Relaxed structures from a DFT study of the Ir2Si-terminated MnP-type IrSi(101) / 7.3 F atoms per nm² / Ir2Si-terminated MnP-type IrSi(101) junction

They can include metastable forms and reference structures, such as a clean host or a free molecule. Learned potentials proposed many of the starting structures, and made any amorphous part.

One of the parted halves (F3Ir30Si31), relaxed in r2SCAN with the first 36 atoms held:
64
Lattice="8.978 0 0 -3.537 9.0969 0 0 0 39" pbc="T T F"
Ir 0.856 2.078 6.511
Ir 5.336 2.075 6.5
Ir -0.323 5.111 6.511
Ir 4.157 5.107 6.5
Ir -1.502 8.143 6.511
Ir 2.978 8.139 6.5
Si 7.606 2.957 6.714
Si 6.427 5.989 6.714
Si 5.248 9.022 6.714
Si 3.153 1.226 7.238
Si 1.974 4.258 7.238
Si 0.795 7.29 7.238
Si 5.537 0.408 8.221
Si 4.358 3.44 8.221
Si 3.179 6.472 8.221
Si -0.095 1.709 8.745
Si -1.274 4.741 8.745
Si -2.452 7.773 8.745
Ir 6.655 2.587 8.947
Ir 5.476 5.62 8.947
Ir 4.297 8.652 8.947
Ir 2.175 2.591 8.959
Ir 0.996 5.623 8.959
Ir -0.183 8.656 8.959
Ir 0.958 0.372 10.652
Ir 5.456 0.376 10.664
Ir -0.221 3.405 10.652
Ir 4.277 3.408 10.664
Ir -1.4 6.437 10.652
Ir 3.098 6.441 10.664
Si 3.227 1.255 10.866
Si 2.048 4.287 10.866
Si 0.869 7.319 10.866
Si 6.574 2.556 11.39
Si 5.395 5.588 11.39
Si 4.216 8.62 11.39
Si -0.002 1.772 12.395
Si -1.236 4.746 12.379
Si -2.349 7.794 12.386
Si 3.277 3.048 12.931
Si 2.24 6.087 12.894
Ir 1.038 4.024 13.028
Ir 0.013 6.855 13.037
Si 0.976 9.092 12.958
Ir 2.24 0.872 13.067
Ir 6.811 0.887 13.124
Ir 5.609 3.828 13.105
Ir 4.392 7.115 13.182
Ir 3.241 4.786 14.566
Ir 4.393 1.679 14.719
Ir -0.1 2.025 14.797
Ir -1.215 4.707 14.811
Ir -2.183 7.5 14.772
Ir 1.957 7.724 14.833
Si 5.468 5.548 14.882
Si 4.796 8.825 14.945
Si 6.551 2.564 15.051
Si 1.869 0.781 15.41
Si 1.114 3.968 15.533
Si -0.006 6.642 15.451
F 3.756 8.407 16.184
Si 0.481 9.057 16.231
F 1.365 4.082 17.115
F 0.702 8.988 17.803

One of the parted halves (F3Ir42Si41), relaxed in r2SCAN with the first 36 atoms held:
86
Lattice="8.978 0 0 -3.537 9.0969 0 0 0 39" pbc="T T F"
Si 2.08 2.629 26.129
Si 0.901 5.662 26.129
Si -0.278 8.694 26.129
Si 7.712 1.328 26.654
Si 6.533 4.361 26.654
Si 5.354 7.393 26.654
Ir 0.963 0.449 26.856
Ir 5.442 0.446 26.867
Ir -0.216 3.482 26.856
Ir 4.263 3.478 26.867
Ir -1.395 6.514 26.856
Ir 3.084 6.51 26.867
Ir 2.161 2.661 28.572
Ir 6.66 2.664 28.561
Ir 0.982 5.693 28.572
Ir 5.481 5.697 28.561
Ir -0.197 8.725 28.572
Ir 4.302 8.729 28.561
Si 4.39 1.782 28.774
Si 3.211 4.814 28.774
Si 2.032 7.847 28.774
Si 1.044 0.481 29.299
Si -0.135 3.513 29.299
Si -1.314 6.546 29.299
Si 7.638 1.299 30.281
Si 6.459 4.332 30.281
Si 5.28 7.364 30.281
Si 3.112 3.031 30.806
Si 1.933 6.063 30.806
Si 0.754 9.095 30.806
Ir 0.843 2.148 31.02
Ir 5.341 2.152 31.008
Ir -0.336 5.18 31.02
Ir 4.162 5.184 31.008
Ir -1.515 8.213 31.02
Ir 2.983 8.216 31.008
F 3.167 1.518 15.602
F 4.886 7.566 16.51
Si 3.56 1.032 17.089
Ir -0.601 7.929 17.513
Ir 0.233 5.375 17.632
Ir 5.728 1.817 17.718
Si -2.997 7.707 17.664
Si 7.957 1.278 17.896
Si 1.085 3.197 17.98
Si 5.389 4.021 18.311
Ir 1.125 0.703 18.466
Ir 3.294 2.882 18.715
Ir -2.17 5.827 18.664
Ir -1.165 3.381 18.869
Si 1.013 7.124 18.97
F 2.54 7.588 19.059
Ir -0.859 8.096 20.236
Ir 4.52 5.247 20.253
Ir 0.087 5.4 20.342
Ir 5.736 2.231 20.358
Ir 1.095 2.636 20.415
Si 3.399 1.308 20.477
Si 2.311 4.6 20.558
Si 0.774 0.332 20.812
Si -2.379 6.207 20.954
Si -1.15 3.111 21.254
Si 4.303 7.019 21.95
Si 6.694 0.842 21.988
Si 5.39 3.919 21.99
Si 0.933 5.785 22.529
Si -0.112 8.579 22.47
Si 2.235 2.715 22.58
Ir -2.505 7.866 22.601
Ir -0.081 1.566 22.713
Ir 4.375 1.606 22.707
Ir -1.38 4.976 22.713
Ir 3.181 5.002 22.772
Ir 2.206 7.865 22.808
Ir 2.288 0.91 24.418
Ir 6.734 1.043 24.443
Ir 1.068 4.021 24.391
Ir 5.554 3.969 24.404
Ir -0.08 7.039 24.405
Ir 4.496 6.986 24.444
Si -0.022 0.065 24.641
Si -1.15 3.135 24.556
Si -2.335 6.127 24.66
Si 4.445 1.796 25.146
Si 3.281 4.848 25.175
Si 2.131 7.889 25.173
